Relaxed crystal structures

Ho5AsS5 (C2/m), relaxed in r2SCAN:
{"group": "C2/m", "cell": {"a": 12.38, "b": 5.518, "c": 7.832, "beta": 108.37}, "sites": [["Ho", "2a", 0, 0, 0], ["Ho", "4i", 0.3344, 0, 0.6613], ["Ho", "4i", 0.3387, 0, 0.1765], ["As", "2b", 0, 0.5, 0], ["S", "2d", 0, 0.5, 0.5], ["S", "4i", 0.169, 0, 0.3324], ["S", "4i", 0.1718, 0, 0.8404]]}

Er5GeS5 (C2/m), relaxed in r2SCAN:
{"group": "C2/m", "cell": {"a": 12.385, "b": 5.505, "c": 7.821, "beta": 108.44}, "sites": [["Er", "2a", 0, 0, 0], ["Er", "4i", 0.3349, 0, 0.6638], ["Er", "4i", 0.3396, 0, 0.1756], ["Ge", "2b", 0, 0.5, 0], ["S", "2d", 0, 0.5, 0.5], ["S", "4i", 0.1714, 0, 0.3331], ["S", "4i", 0.1725, 0, 0.8412]]}

Lu5GeS5 (C2/m), relaxed in r2SCAN:
{"group": "C2/m", "cell": {"a": 12.259, "b": 5.452, "c": 7.738, "beta": 108.44}, "sites": [["Lu", "2a", 0, 0, 0], ["Lu", "4i", 0.3352, 0, 0.6639], ["Lu", "4i", 0.3395, 0, 0.1752], ["Ge", "2b", 0, 0.5, 0], ["S", "2d", 0, 0.5, 0.5], ["S", "4i", 0.1717, 0, 0.3334], ["S", "4i", 0.1722, 0, 0.8405]]}

Sc5AsS5 (C2/m), relaxed in r2SCAN:
{"group": "C2/m", "cell": {"a": 11.735, "b": 5.248, "c": 7.415, "beta": 108.32}, "sites": [["Sc", "2a", 0, 0, 0], ["Sc", "4i", 0.3341, 0, 0.66], ["Sc", "4i", 0.3382, 0, 0.1773], ["As", "2b", 0, 0.5, 0], ["S", "2d", 0, 0.5, 0.5], ["S", "4i", 0.1685, 0, 0.3328], ["S", "4i", 0.1717, 0, 0.8403]]}
